Relaxed structures from a DFT study of these cases:
- tricarbonyl(trimethylenemethane)ruthenium adsorbed on a full inhibitor layer of aniline (bound by aniline + OH* → C6H6N* + H2O; 2.3 per nm²) on hydroxylated monoclinic ZrO2(-111), with 4.5 bridging OH per nm²
- the reaction O-H* + Ru(tmm)(CO)3 → O-Ru(CO)3(tmm·H)* (Ru(tmm)(CO)3 = tricarbonyl(trimethylenemethane)ruthenium) at a full inhibitor layer of aniline (bound by aniline + OH* → C6H6N* + H2O; 2.3 per nm²) on hydroxylated monoclinic ZrO2(-111), with 4.5 bridging OH per nm²
- the reaction [C6H6N]* + Ru(tmm)(CO)3 → [C6H6N]Ru(tmm)(CO)2* + CO (Ru(tmm)(CO)3 = tricarbonyl(trimethylenemethane)ruthenium) at a full inhibitor layer of aniline (bound by aniline + OH* → C6H6N* + H2O; 2.3 per nm²) on hydroxylated monoclinic ZrO2(-111), with 4.5 bridging OH per nm²
- the reaction Ru(tmm)(CO)3 → Ru(tmm)(CO)2* + CO (Ru(tmm)(CO)3 = tricarbonyl(trimethylenemethane)ruthenium) at a full inhibitor layer of aniline (bound by aniline + OH* → C6H6N* + H2O; 2.3 per nm²) on hydroxylated monoclinic ZrO2(-111), with 4.5 bridging OH per nm²
- tricarbonyl(trimethylenemethane)ruthenium adsorbed on a full inhibitor layer of aniline (bound by aniline + OH* → C6H6N* + H2O; 2.3 per nm²), less one molecule per cell, on hydroxylated monoclinic ZrO2(-111), with 4.5 bridging OH per nm²
- the reaction O-H* + Ru(tmm)(CO)3 → O-Ru(CO)3(tmm·H)* (Ru(tmm)(CO)3 = tricarbonyl(trimethylenemethane)ruthenium) at a full inhibitor layer of aniline (bound by aniline + OH* → C6H6N* + H2O; 2.3 per nm²), less one molecule per cell, on hydroxylated monoclinic ZrO2(-111), with 4.5 bridging OH per nm²
- the reaction Ru(tmm)(CO)3 → Ru(tmm)(CO)2* + CO (Ru(tmm)(CO)3 = tricarbonyl(trimethylenemethane)ruthenium) at a full inhibitor layer of aniline (bound by aniline + OH* → C6H6N* + H2O; 2.3 per nm²), less one molecule per cell, on hydroxylated monoclinic ZrO2(-111), with 4.5 bridging OH per nm²
- the reaction [C6H6N]* + Ru(tmm)(CO)3 → [C6H6N]Ru(tmm)(CO)2* + CO (Ru(tmm)(CO)3 = tricarbonyl(trimethylenemethane)ruthenium) at a full inhibitor layer of aniline (bound by aniline + OH* → C6H6N* + H2O; 2.3 per nm²), less one molecule per cell, on hydroxylated monoclinic ZrO2(-111), with 4.5 bridging OH per nm²

They can include metastable forms and reference structures, such as a clean host or a free molecule. Learned potentials proposed many of the starting structures, and made any amorphous part.

A slab (C25H33N3O78RuZr36), relaxed in r2SCAN+rVV10 with the first 45 atoms held:
176
Lattice="11.9703 0 0 -4.9808 11.1149 0 0 0 30" pbc="T T F"
H 0.136 2.003 6.001
H 6.455 5.707 6.001
H 0.808 9.414 6
H 7.439 2.711 6.131
H 1.79 6.416 6.131
H -3.862 10.115 6.135
O -0.314 2.757 6.399
O 6.005 6.461 6.4
O 0.357 10.167 6.4
O 7.946 3.331 6.665
O 2.297 7.037 6.664
O -3.355 10.739 6.665
O 10.665 0.424 7.316
O 5.014 4.129 7.315
O -0.636 7.834 7.316
O 4.149 0.677 7.63
O 8.146 0.699 7.563
Zr 9.684 2.355 7.648
O -1.501 4.382 7.631
O 2.496 4.404 7.561
Zr 4.033 6.059 7.648
O -3.155 8.109 7.562
O 4.819 8.087 7.63
Zr -1.617 9.764 7.648
Zr 3.741 2.632 8.046
Zr -1.91 6.337 8.046
Zr 4.411 10.042 8.046
Zr 6.226 0.108 8.101
Zr 0.575 3.813 8.1
Zr 6.894 7.518 8.101
O 1.751 2.014 8.175
O 8.07 5.719 8.178
O 2.42 9.424 8.178
Zr 0.501 0.4 8.405
Zr 6.821 4.106 8.405
Zr 1.17 7.811 8.405
O 5.89 2.14 8.743
O 0.24 5.845 8.743
O 6.559 9.55 8.743
O -0.659 2.231 9.026
O 5.661 5.936 9.027
O 0.01 9.641 9.027
O 8.57 3.07 9.241
O 2.919 6.775 9.241
O -2.731 10.48 9.241
O 3.799 3 10.005
O -1.851 6.73 9.978
O 4.459 10.42 9.985
O 6.681 0.203 10.327
O 1.034 3.874 10.314
O 7.345 7.597 10.304
O 0.25 0.323 10.538
O 6.564 4.01 10.543
O 0.91 7.724 10.541
Zr 5.55 2.038 10.878
Zr -0.092 5.732 10.853
Zr 6.22 9.444 10.851
O -1.402 4.17 11.046
O 4.252 0.467 11.053
Zr 6.054 6.026 11.125
O 4.919 7.868 11.058
Zr -0.267 2.327 11.163
Zr 0.407 9.743 11.156
Zr 8.626 3.546 11.252
Zr 2.963 7.237 11.262
Zr -2.677 10.964 11.265
O 9.734 1.736 11.393
O 4.096 5.42 11.406
O -1.544 9.156 11.446
Zr 8.432 0.161 11.599
Zr 2.784 3.853 11.609
Zr -2.87 7.578 11.566
O 1.806 1.854 11.91
O 8.121 5.573 11.869
O 2.46 9.267 11.872
O 7.303 1.998 12.137
O 1.648 5.672 12.065
O -3.982 9.423 12.056
O -1.118 6.633 12.427
O 5.2 10.337 12.423
O 4.562 2.917 12.515
O 6.108 6.437 13.137
O -0.202 2.774 13.17
O 0.472 10.23 13.188
O 8.931 3.662 13.432
O 3.277 7.322 13.432
O -2.29 11.11 13.535
O 8.071 0.011 13.709
O 2.468 3.745 13.738
O -3.189 7.476 13.669
Zr 7.851 5.477 14.024
Zr 2.211 9.147 14.021
Zr 1.497 1.779 14.061
O 0.872 7.593 14.242
O 0.272 0.167 14.302
Zr 7.765 2.075 14.343
Zr -3.568 9.479 14.335
O 6.589 3.889 14.45
Zr 2.025 5.77 14.36
Zr -1.106 7.016 14.386
O 6.421 8.852 14.45
Zr 5.231 10.637 14.4
Zr 4.562 3.338 14.494
O 9.839 1.516 14.612
O 0.065 5.16 14.588
Zr 5.071 7.286 14.629
O 5.789 1.496 14.744
Zr -1.341 3.59 14.719
Zr -0.546 11.002 14.746
O 4.128 5.354 14.899
O -1.536 9.014 14.939
O -2.37 5.486 15.121
O 3.984 9.064 15.125
O 3.27 1.795 15.342
O 0.35 2.616 15.729
O 6.736 6.401 15.669
O 1.183 10.003 15.708
N 8.906 2.927 16.293
H 0.927 3.141 16.303
H 7.21 6.898 16.343
H 9.451 2.087 16.468
N 2.086 6.277 16.452
H 1.189 9.439 16.49
N -3.745 9.549 16.513
H 11.505 0.501 16.557
H -0.549 5.834 16.578
H 3.031 6.285 16.814
H -3.125 8.858 16.93
H 6.969 4.626 17.035
C -1.04 10.362 17.083
C 6.174 10.734 17.091
C 7.053 9.631 17.231
C 4.379 4.248 17.432
C -0.16 6.429 17.392
C 1.226 6.686 17.445
Ru 3.711 2.504 17.548
C 8.741 3.548 17.545
H 9.271 0.5 17.659
C 5.397 1.663 17.66
C 7.682 4.415 17.817
O 4.682 5.315 17.761
C 4.95 10.759 17.761
O 6.428 1.228 17.927
H 0.783 3.116 18.025
O -0.969 9.754 18.033
C 6.656 8.608 18.117
H 1.541 0.732 18.18
H 7.332 7.773 18.292
H 10.478 2.595 18.389
C 1.747 3.403 18.427
H -2.04 6.422 18.405
C -0.994 6.704 18.469
C 9.651 3.273 18.58
C 1.709 7.306 18.618
C 4.556 9.713 18.582
C 2.398 1.085 18.744
H 1.855 4.45 18.679
H 2.771 7.523 18.684
C 5.433 8.647 18.768
C 7.535 4.977 19.079
H 3.598 9.744 19.084
C 2.435 2.432 19.198
H 2.937 0.344 19.318
H 6.686 5.625 19.27
H 5.162 7.829 19.427
C -0.489 7.272 19.631
C 3.724 2.837 19.684
C 0.869 7.581 19.686
C 9.5 3.837 19.838
H 3.871 3.871 19.973
C 8.439 4.697 20.098
H 4.329 2.114 20.218
H -1.138 7.477 20.473
H 10.221 3.606 20.614
H 1.283 8.034 20.581
H 8.315 5.136 21.081

A slab (C24H33N3O77RuZr36), relaxed in r2SCAN+rVV10 with the first 45 atoms held:
174
Lattice="11.9703 0 0 -4.9808 11.1149 0 0 0 30" pbc="T T F"
H 0.136 2.003 6.001
H 6.455 5.707 6.001
H 0.808 9.414 6
H 7.439 2.711 6.131
H 1.79 6.416 6.131
H -3.862 10.115 6.135
O -0.314 2.757 6.399
O 6.005 6.461 6.4
O 0.357 10.167 6.4
O 7.946 3.331 6.665
O 2.297 7.037 6.664
O -3.355 10.739 6.665
O 10.665 0.424 7.316
O 5.014 4.129 7.315
O -0.636 7.834 7.316
O 4.149 0.677 7.63
O 8.146 0.699 7.563
Zr 9.684 2.355 7.648
O -1.501 4.382 7.631
O 2.496 4.404 7.561
Zr 4.033 6.059 7.648
O -3.155 8.109 7.562
O 4.819 8.087 7.63
Zr -1.617 9.764 7.648
Zr 3.741 2.632 8.046
Zr -1.91 6.337 8.046
Zr 4.411 10.042 8.046
Zr 6.226 0.108 8.101
Zr 0.575 3.813 8.1
Zr 6.894 7.518 8.101
O 1.751 2.014 8.175
O 8.07 5.719 8.178
O 2.42 9.424 8.178
Zr 0.501 0.4 8.405
Zr 6.821 4.106 8.405
Zr 1.17 7.811 8.405
O 5.89 2.14 8.743
O 0.24 5.845 8.743
O 6.559 9.55 8.743
O -0.659 2.231 9.026
O 5.661 5.936 9.027
O 0.01 9.641 9.027
O 8.57 3.07 9.241
O 2.919 6.775 9.241
O -2.731 10.48 9.241
O 3.795 2.999 9.993
O -1.862 6.708 9.988
O 4.467 10.407 9.985
O 6.679 0.191 10.316
O 1.021 3.882 10.318
O 7.345 7.589 10.313
O 0.247 0.32 10.544
O 6.574 4.016 10.539
O 0.907 7.72 10.535
Zr 5.54 2.037 10.858
Zr -0.099 5.741 10.864
Zr 6.226 9.444 10.868
O 4.254 0.471 11.076
O -1.395 4.168 11.088
Zr 6.056 6.027 11.131
O 4.924 7.873 11.083
Zr 0.406 9.731 11.141
Zr -0.265 2.327 11.191
Zr 8.639 3.551 11.259
Zr 2.964 7.235 11.261
Zr -2.683 10.955 11.263
O 9.732 1.733 11.405
O 4.09 5.436 11.382
O -1.555 9.151 11.409
Zr 8.446 0.135 11.568
Zr 2.78 3.87 11.589
Zr -2.866 7.575 11.586
O 1.817 1.862 11.882
O 8.12 5.564 11.896
O 2.464 9.255 11.87
O 7.315 1.991 12.097
O 1.646 5.681 12.066
O -3.989 9.41 12.064
O -1.111 6.665 12.448
O 5.213 10.362 12.448
O 4.587 3.002 12.451
O -0.23 2.681 13.22
O 6.082 6.398 13.16
O 0.444 10.138 13.165
O 8.911 3.634 13.491
O 3.27 7.308 13.45
O -2.336 11.073 13.508
O 2.477 3.734 13.706
O -3.208 7.473 13.691
O 3.098 11.105 13.666
Zr 1.494 1.761 14.024
Zr 7.836 5.458 14.044
Zr 2.193 9.126 14.025
Zr 7.699 2.014 14.209
O 0.227 0.169 14.313
O 0.874 7.582 14.291
O 5.724 1.427 14.396
Zr 4.564 3.333 14.434
Zr 2.016 5.747 14.374
Zr -1.117 7.017 14.431
Zr -3.611 9.472 14.359
O 6.598 3.846 14.538
O 6.37 8.861 14.468
Zr 5.184 10.683 14.451
O 0.052 5.166 14.566
Zr 5.054 7.281 14.648
Zr -0.563 10.957 14.693
O 9.619 1.573 14.924
Zr -1.314 3.602 14.875
O 4.116 5.325 14.946
O -1.565 9.037 14.985
O -2.395 5.483 15.126
O 3.956 9.085 15.141
O 3.342 1.742 15.256
O 0.542 2.622 15.696
O 6.708 6.388 15.711
O 1.126 10.03 15.698
H 7.218 6.935 16.321
H 1.033 3.102 16.372
H 11.534 0.553 16.488
N 2.057 6.228 16.468
H 1.046 9.437 16.458
N -3.806 9.54 16.522
O 7.156 1.892 16.741
H -0.582 5.838 16.694
C 6.006 1.998 16.905
H 7.884 4.565 16.864
H 2.99 6.221 16.862
N 10.361 3.528 17.001
H -3.172 8.887 16.978
C 6.179 10.833 17.073
H -1.728 10.443 17.189
Ru 4.19 2.076 17.272
C -0.198 6.658 17.29
C 1.194 6.88 17.323
C 7.006 9.698 17.255
H -0.9 2.918 17.394
H 9.385 0.771 17.632
H 1.531 1.034 17.644
C 4.177 3.93 17.653
C 8.347 4.622 17.839
C -1.028 11.027 17.787
C 4.988 10.984 17.784
C 9.626 4.073 18.033
O 4.272 4.975 18.125
H -0.106 10.537 18.061
H -2.1 6.997 18.207
C -1.047 7.265 18.213
C 6.581 8.745 18.2
C 2.221 1.527 18.317
C 1.678 7.781 18.296
H 2.744 7.982 18.333
H 7.21 7.881 18.4
C 3.385 0.834 18.729
H 6.652 5.593 18.696
C 4.573 10.012 18.683
C 7.644 5.199 18.887
C 5.39 8.901 18.893
H 1.824 2.313 18.95
C -0.55 8.128 19.18
C 0.822 8.376 19.21
H 3.648 10.13 19.232
C -1.832 4.1 19.347
C 4.374 1.64 19.397
H -0.848 3.677 19.529
H 5.097 8.141 19.61
H 5.32 1.187 19.665
H -1.212 8.585 19.904
H 4.04 2.444 20.042
H 1.232 9.043 19.963
C 8.18 5.246 20.171
C 9.432 4.676 20.389
H 7.627 5.695 20.986
H 9.867 4.687 21.382

A slab (C18H27N3O75Zr36), relaxed in r2SCAN+rVV10 with the first 45 atoms held:
159
Lattice="11.9703 0 0 -4.9808 11.1149 0 0 0 27.5" pbc="T T F"
H 0.136 2.003 6.001
H 6.455 5.707 6.001
H 0.808 9.414 6
H 7.439 2.711 6.131
H 1.79 6.416 6.131
H -3.862 10.115 6.135
O -0.314 2.757 6.399
O 6.005 6.461 6.4
O 0.357 10.167 6.4
O 7.946 3.331 6.665
O 2.297 7.037 6.664
O -3.355 10.739 6.665
O 10.665 0.424 7.316
O 5.014 4.129 7.315
O -0.636 7.834 7.316
O 4.149 0.677 7.63
O 8.146 0.699 7.563
Zr 9.684 2.355 7.648
O -1.501 4.382 7.631
O 2.496 4.404 7.561
Zr 4.033 6.059 7.648
O -3.155 8.109 7.562
O 4.819 8.087 7.63
Zr -1.617 9.764 7.647
Zr 3.741 2.632 8.046
Zr -1.91 6.337 8.046
Zr 4.411 10.042 8.046
Zr 6.226 0.108 8.101
Zr 0.575 3.813 8.1
Zr 6.894 7.518 8.101
O 1.751 2.014 8.175
O 8.07 5.719 8.178
O 2.42 9.424 8.178
Zr 0.501 0.4 8.405
Zr 6.821 4.106 8.405
Zr 1.17 7.811 8.405
O 5.89 2.14 8.743
O 0.24 5.845 8.743
O 6.559 9.55 8.743
O -0.659 2.231 9.026
O 5.661 5.936 9.027
O 0.01 9.641 9.027
O 8.57 3.07 9.241
O 2.919 6.775 9.241
O -2.731 10.48 9.241
O 3.798 3.023 9.989
O -1.853 6.727 9.99
O 4.464 10.433 9.991
O 6.682 0.18 10.31
O 1.029 3.884 10.307
O 7.347 7.591 10.308
O 0.249 0.319 10.538
O 6.568 4.022 10.541
O 0.92 7.731 10.54
Zr 5.552 2.033 10.867
Zr -0.101 5.74 10.865
Zr 6.213 9.447 10.87
O 4.248 0.468 11.045
O 4.913 7.878 11.048
Zr -0.258 2.323 11.125
O -1.403 4.175 11.056
Zr 6.061 6.034 11.131
Zr 0.413 9.74 11.132
Zr 8.616 3.54 11.264
Zr 2.967 7.248 11.269
Zr -2.681 10.951 11.263
O 9.753 1.739 11.419
O 4.103 5.442 11.429
O -1.544 9.149 11.426
Zr 8.441 0.163 11.603
Zr 2.786 3.868 11.59
Zr -2.866 7.576 11.59
O 1.812 1.861 11.893
O 8.126 5.572 11.891
O 2.472 9.275 11.904
O 7.303 1.98 12.077
O 1.65 5.689 12.069
O -3.996 9.397 12.06
O 4.539 2.935 12.463
O -1.098 6.658 12.465
O 5.209 10.355 12.469
O -0.182 2.802 13.132
O 6.141 6.536 13.136
O 0.488 10.236 13.145
O 8.933 3.633 13.45
O 3.287 7.335 13.463
O -2.345 11.042 13.464
O 8.131 0.059 13.741
O 2.473 3.764 13.722
O -3.173 7.471 13.716
Zr 1.548 1.758 14.04
Zr 7.858 5.473 14.039
Zr 2.212 9.178 14.054
O 0.237 0.219 14.27
O 6.54 3.915 14.267
O 0.908 7.615 14.345
Zr 7.705 2.074 14.383
Zr 4.555 3.325 14.443
Zr 2.061 5.769 14.37
Zr -1.096 7.019 14.447
Zr -3.589 9.484 14.363
O 6.4 8.907 14.53
Zr 5.22 10.714 14.472
O 5.747 1.485 14.584
Zr -1.249 3.579 14.608
O 0.087 5.185 14.553
Zr 5.086 7.3 14.642
Zr -0.572 10.986 14.648
O 9.782 1.665 14.958
O 4.124 5.359 14.956
O -1.525 9.053 14.965
O -2.347 5.408 15.145
O 3.305 1.72 15.157
O 3.968 9.1 15.156
O 0.418 2.681 15.72
O 6.748 6.385 15.686
O 1.081 10.088 15.709
H 0.951 3.286 16.25
H 0.961 9.472 16.447
H 11.541 0.654 16.547
N 7.767 2.648 16.495
H 6.658 5.827 16.473
N 2.019 6.046 16.537
N -3.689 9.738 16.503
H 5.166 2.197 16.691
H -0.598 5.633 16.777
H 8.706 2.723 16.871
H 2.961 6.133 16.908
H -3.016 9.11 16.933
C 6.224 10.888 17.084
C 5.49 3.102 17.193
C -0.252 6.545 17.242
C 7.115 9.799 17.231
C 6.879 3.363 17.256
C 1.135 6.811 17.263
H 9.332 0.661 17.641
H 3.516 3.618 17.836
C 5.011 10.925 17.775
C 4.571 3.863 17.906
H -2.215 7.091 17.883
C -1.161 7.354 17.918
C 1.553 7.917 18.034
C 7.287 4.399 18.126
H 2.612 8.156 18.069
C 6.729 8.773 18.116
H 8.348 4.612 18.224
H 7.388 7.919 18.237
C -0.733 8.459 18.642
C 4.649 9.898 18.633
C 4.99 4.911 18.716
C 0.637 8.715 18.706
C 6.36 5.147 18.839
C 5.527 8.828 18.802
H -1.44 9.094 19.162
H 3.714 9.939 19.177
H 4.274 5.501 19.275
H 0.998 9.564 19.278
H 6.714 5.93 19.5
H 5.265 8.02 19.478

A slab (C18H27N3O75Zr36), relaxed in r2SCAN+rVV10 with the first 45 atoms held:
159
Lattice="11.9703 0 0 -4.9808 11.1149 0 0 0 27.5" pbc="T T F"
H 0.136 2.003 6.001
H 6.455 5.707 6.001
H 0.808 9.414 6
H 7.439 2.711 6.131
H 1.79 6.416 6.131
H -3.862 10.115 6.135
O -0.314 2.757 6.399
O 6.005 6.461 6.4
O 0.357 10.167 6.4
O 7.946 3.331 6.665
O 2.297 7.037 6.664
O -3.355 10.739 6.665
O 10.665 0.424 7.316
O 5.014 4.129 7.315
O -0.636 7.834 7.316
O 4.149 0.677 7.63
O 8.146 0.699 7.563
Zr 9.684 2.355 7.648
O -1.501 4.382 7.631
O 2.496 4.404 7.561
Zr 4.033 6.059 7.648
O -3.155 8.109 7.562
O 4.819 8.087 7.63
Zr -1.617 9.764 7.647
Zr 3.741 2.632 8.046
Zr -1.91 6.337 8.046
Zr 4.411 10.042 8.046
Zr 6.226 0.108 8.101
Zr 0.575 3.813 8.1
Zr 6.894 7.518 8.101
O 1.751 2.014 8.175
O 8.07 5.719 8.178
O 2.42 9.424 8.178
Zr 0.501 0.4 8.405
Zr 6.821 4.106 8.405
Zr 1.17 7.811 8.405
O 5.89 2.14 8.743
O 0.24 5.845 8.743
O 6.559 9.55 8.743
O -0.659 2.231 9.026
O 5.661 5.936 9.027
O 0.01 9.641 9.027
O 8.57 3.07 9.241
O 2.919 6.775 9.241
O -2.731 10.48 9.241
O 3.797 3.017 9.99
O -1.853 6.727 9.99
O 4.464 10.431 9.99
O 6.681 0.18 10.311
O 1.029 3.883 10.308
O 7.348 7.592 10.309
O 0.249 0.32 10.538
O 6.568 4.022 10.541
O 0.92 7.729 10.54
Zr 5.552 2.033 10.865
Zr -0.103 5.74 10.867
Zr 6.214 9.448 10.871
O 4.251 0.466 11.054
Zr -0.26 2.325 11.13
O -1.404 4.175 11.051
Zr 6.062 6.035 11.135
O 4.915 7.878 11.051
Zr 0.413 9.736 11.132
Zr 8.617 3.544 11.263
Zr 2.969 7.244 11.266
Zr -2.681 10.949 11.262
O 9.75 1.742 11.416
O 4.102 5.438 11.422
O -1.545 9.147 11.42
Zr 8.443 0.165 11.599
Zr 2.785 3.866 11.589
Zr -2.864 7.575 11.592
O 1.809 1.86 11.895
O 8.125 5.573 11.889
O 2.476 9.272 11.9
O 7.302 1.982 12.077
O 1.652 5.687 12.064
O -3.995 9.397 12.062
O 4.545 2.936 12.465
O -1.104 6.651 12.468
O 5.213 10.369 12.462
O -0.189 2.803 13.138
O 6.132 6.515 13.144
O 0.474 10.206 13.152
O 8.936 3.638 13.451
O 3.306 7.33 13.463
O -2.35 11.037 13.463
O 8.126 0.059 13.736
O 2.472 3.762 13.718
O -3.171 7.47 13.721
Zr 1.541 1.758 14.038
Zr 7.857 5.471 14.037
Zr 2.217 9.162 14.041
O 0.24 0.213 14.295
O 6.547 3.905 14.293
O 0.914 7.614 14.301
Zr 7.712 2.073 14.369
Zr 4.557 3.316 14.444
Zr 2.072 5.771 14.362
Zr -3.595 9.479 14.362
Zr -1.097 7.006 14.459
O 6.39 8.894 14.487
Zr 5.218 10.717 14.468
O 5.748 1.472 14.594
Zr -1.244 3.594 14.63
O 0.081 5.197 14.553
Zr -0.576 10.978 14.646
Zr 5.086 7.297 14.66
O 9.775 1.671 14.953
O 4.132 5.34 14.959
O -1.53 9.057 14.985
O -2.35 5.405 15.149
O 3.966 9.115 15.143
O 3.302 1.708 15.152
O 0.419 2.674 15.716
O 6.752 6.369 15.687
O 1.092 10.055 15.732
H 0.925 3.306 16.241
H 1.637 10.587 16.322
H 6.636 5.782 16.449
N 7.721 2.535 16.514
N 1.979 5.874 16.514
N -3.778 9.668 16.511
H 11.541 0.654 16.641
H 0.333 7.957 16.599
H 5.131 2.013 16.739
H 8.661 2.679 16.869
H -3.2 8.927 16.898
H 2.716 5.337 16.962
C 6.154 10.861 17.075
C 5.44 2.918 17.242
C 0.002 7.107 17.188
C 6.981 9.717 17.164
C 6.815 3.241 17.266
C 0.857 5.988 17.31
H 9.27 0.667 17.603
C 4.894 10.884 17.682
H -1.738 8.122 17.894
C 6.484 8.625 17.905
H 3.471 3.317 17.96
C 4.509 3.638 17.983
C -1.148 7.215 17.965
H 7.102 7.737 17.988
C 7.196 4.322 18.094
H 8.246 4.597 18.143
C 0.493 5.003 18.25
H 1.14 4.141 18.389
C 4.411 9.786 18.377
C 5.228 8.661 18.49
C 4.898 4.714 18.77
C 6.255 5.032 18.828
H 3.429 9.801 18.831
C -1.507 6.218 18.863
C -0.668 5.115 19.002
H 4.875 7.793 19.038
H 4.172 5.27 19.35
H 6.589 5.849 19.459
H -2.397 6.315 19.472
H -0.914 4.333 19.713

A slab (C25H33N3O78RuZr36), relaxed in r2SCAN+rVV10 with the first 45 atoms held:
176
Lattice="11.9703 0 0 -4.9808 11.1149 0 0 0 30" pbc="T T F"
H 0.136 2.003 6.001
H 6.455 5.707 6.001
H 0.808 9.414 6
H 7.439 2.711 6.131
H 1.79 6.416 6.131
H -3.862 10.115 6.135
O -0.314 2.757 6.399
O 6.005 6.461 6.4
O 0.357 10.167 6.4
O 7.946 3.331 6.665
O 2.297 7.037 6.664
O -3.355 10.739 6.665
O 10.665 0.424 7.316
O 5.014 4.129 7.315
O -0.636 7.834 7.316
O 4.149 0.677 7.63
O 8.146 0.699 7.563
Zr 9.684 2.355 7.648
O -1.501 4.382 7.631
O 2.496 4.404 7.561
Zr 4.033 6.059 7.648
O -3.155 8.109 7.562
O 4.819 8.087 7.63
Zr -1.617 9.764 7.648
Zr 3.741 2.632 8.046
Zr -1.91 6.337 8.046
Zr 4.411 10.042 8.046
Zr 6.226 0.108 8.101
Zr 0.575 3.813 8.1
Zr 6.894 7.518 8.101
O 1.751 2.014 8.175
O 8.07 5.719 8.178
O 2.42 9.424 8.178
Zr 0.501 0.4 8.405
Zr 6.821 4.106 8.405
Zr 1.17 7.811 8.405
O 5.89 2.14 8.743
O 0.24 5.845 8.743
O 6.559 9.55 8.743
O -0.659 2.231 9.026
O 5.661 5.936 9.027
O 0.01 9.641 9.027
O 8.57 3.07 9.241
O 2.919 6.775 9.241
O -2.731 10.48 9.241
O 3.795 3.014 9.989
O -1.857 6.727 9.988
O 4.461 10.424 9.992
O 6.681 0.179 10.314
O 1.029 3.876 10.303
O 7.345 7.597 10.309
O 0.25 0.317 10.539
O 6.568 4.021 10.541
O 0.916 7.733 10.539
Zr 5.556 2.03 10.859
Zr -0.099 5.738 10.855
Zr 6.213 9.446 10.87
O 4.25 0.465 11.057
Zr -0.261 2.32 11.128
O -1.401 4.175 11.055
Zr 6.059 6.032 11.132
O 4.911 7.876 11.058
Zr 0.407 9.742 11.144
Zr 8.617 3.542 11.263
Zr 2.962 7.24 11.271
Zr -2.68 10.947 11.27
O 9.749 1.737 11.411
O 4.102 5.435 11.42
O -1.549 9.148 11.421
Zr 8.441 0.161 11.605
Zr 2.779 3.87 11.587
Zr -2.875 7.581 11.587
O 1.811 1.851 11.902
O 8.131 5.575 11.884
O 2.459 9.269 11.907
O 7.302 1.98 12.079
O 1.644 5.685 12.052
O -3.998 9.401 12.081
O 4.55 2.934 12.452
O -1.092 6.676 12.452
O 5.222 10.36 12.46
O -0.187 2.794 13.134
O 6.144 6.519 13.133
O 0.454 10.217 13.18
O 8.944 3.642 13.441
O 3.27 7.304 13.465
O -2.346 11.015 13.49
O 8.115 0.045 13.729
O 2.474 3.767 13.708
O -3.171 7.479 13.712
Zr 1.538 1.758 14.042
Zr 7.865 5.465 14.035
Zr 2.213 9.16 14.05
O 0.256 0.191 14.338
O 6.557 3.898 14.273
Zr 7.718 2.07 14.379
Zr 4.565 3.314 14.411
Zr 2.056 5.755 14.403
Zr -1.097 7.018 14.414
O 0.904 7.604 14.423
Zr -3.59 9.485 14.391
O 0.077 5.186 14.529
O 6.436 8.864 14.529
Zr 5.221 10.701 14.461
Zr -1.255 3.581 14.62
Zr 5.087 7.276 14.646
O 5.761 1.491 14.681
Zr -0.569 10.985 14.714
O 9.806 1.624 14.875
O 4.171 5.332 14.938
O -1.575 9.044 15.049
O 3.321 1.722 15.093
O -2.331 5.435 15.132
O 3.989 9.082 15.094
O 0.392 2.675 15.702
O 6.75 6.329 15.692
O 1.139 10.067 15.71
H 0.932 3.199 16.311
N 8 2.718 16.43
H 6.544 5.661 16.363
N 2.129 5.861 16.542
H 1.02 9.472 16.459
H -0.553 5.81 16.61
H 11.347 0.641 16.709
N -3.832 9.773 16.71
H 8.943 2.54 16.757
H 5.358 2.759 16.86
H 3.081 5.698 16.853
H -3.37 8.905 16.99
C 5.953 10.813 17.06
C 6.814 9.703 17.177
C 5.919 3.489 17.443
C 7.326 3.481 17.357
H 8.991 0.519 17.487
C -0.084 6.111 17.536
O 2.541 2.85 17.616
C 1.321 6.114 17.627
H -0.716 9.162 17.58
C 4.65 10.762 17.565
C 2.421 1.698 17.722
C 6.304 8.546 17.785
H 6.945 7.678 17.895
H 0.132 10.765 17.969
C -0.707 10.096 18.134
H 9.115 4.273 18.246
C 4.162 9.613 18.167
C 8.03 4.282 18.28
C 5.004 8.51 18.273
Ru -2.761 11.072 18.346
H 4.181 4.226 18.448
C 5.261 4.276 18.385
H -1.958 6.299 18.529
H 3.149 9.576 18.55
C -0.881 6.335 18.651
H 4.656 7.605 18.756
C 1.87 6.354 18.904
H 2.949 6.339 19.014
H -2.495 8.329 19.098
C 7.371 5.057 19.217
C 0.694 0.475 19.303
C 5.978 5.072 19.271
C -1.298 10.101 19.437
C -2.433 9.264 19.637
C 7.142 1.227 19.668
H 4.332 1.026 19.828
H 7.947 5.65 19.92
C -0.32 6.582 19.895
C 3.56 0.292 20.025
O -0.156 0.809 20.001
H 5.464 5.664 20.019
C 1.068 6.584 20.008
O 7.106 1.797 20.639
H -2.955 9.306 20.585
H -0.945 6.77 20.759
H 3.058 0.389 20.981
H 1.53 6.763 20.972
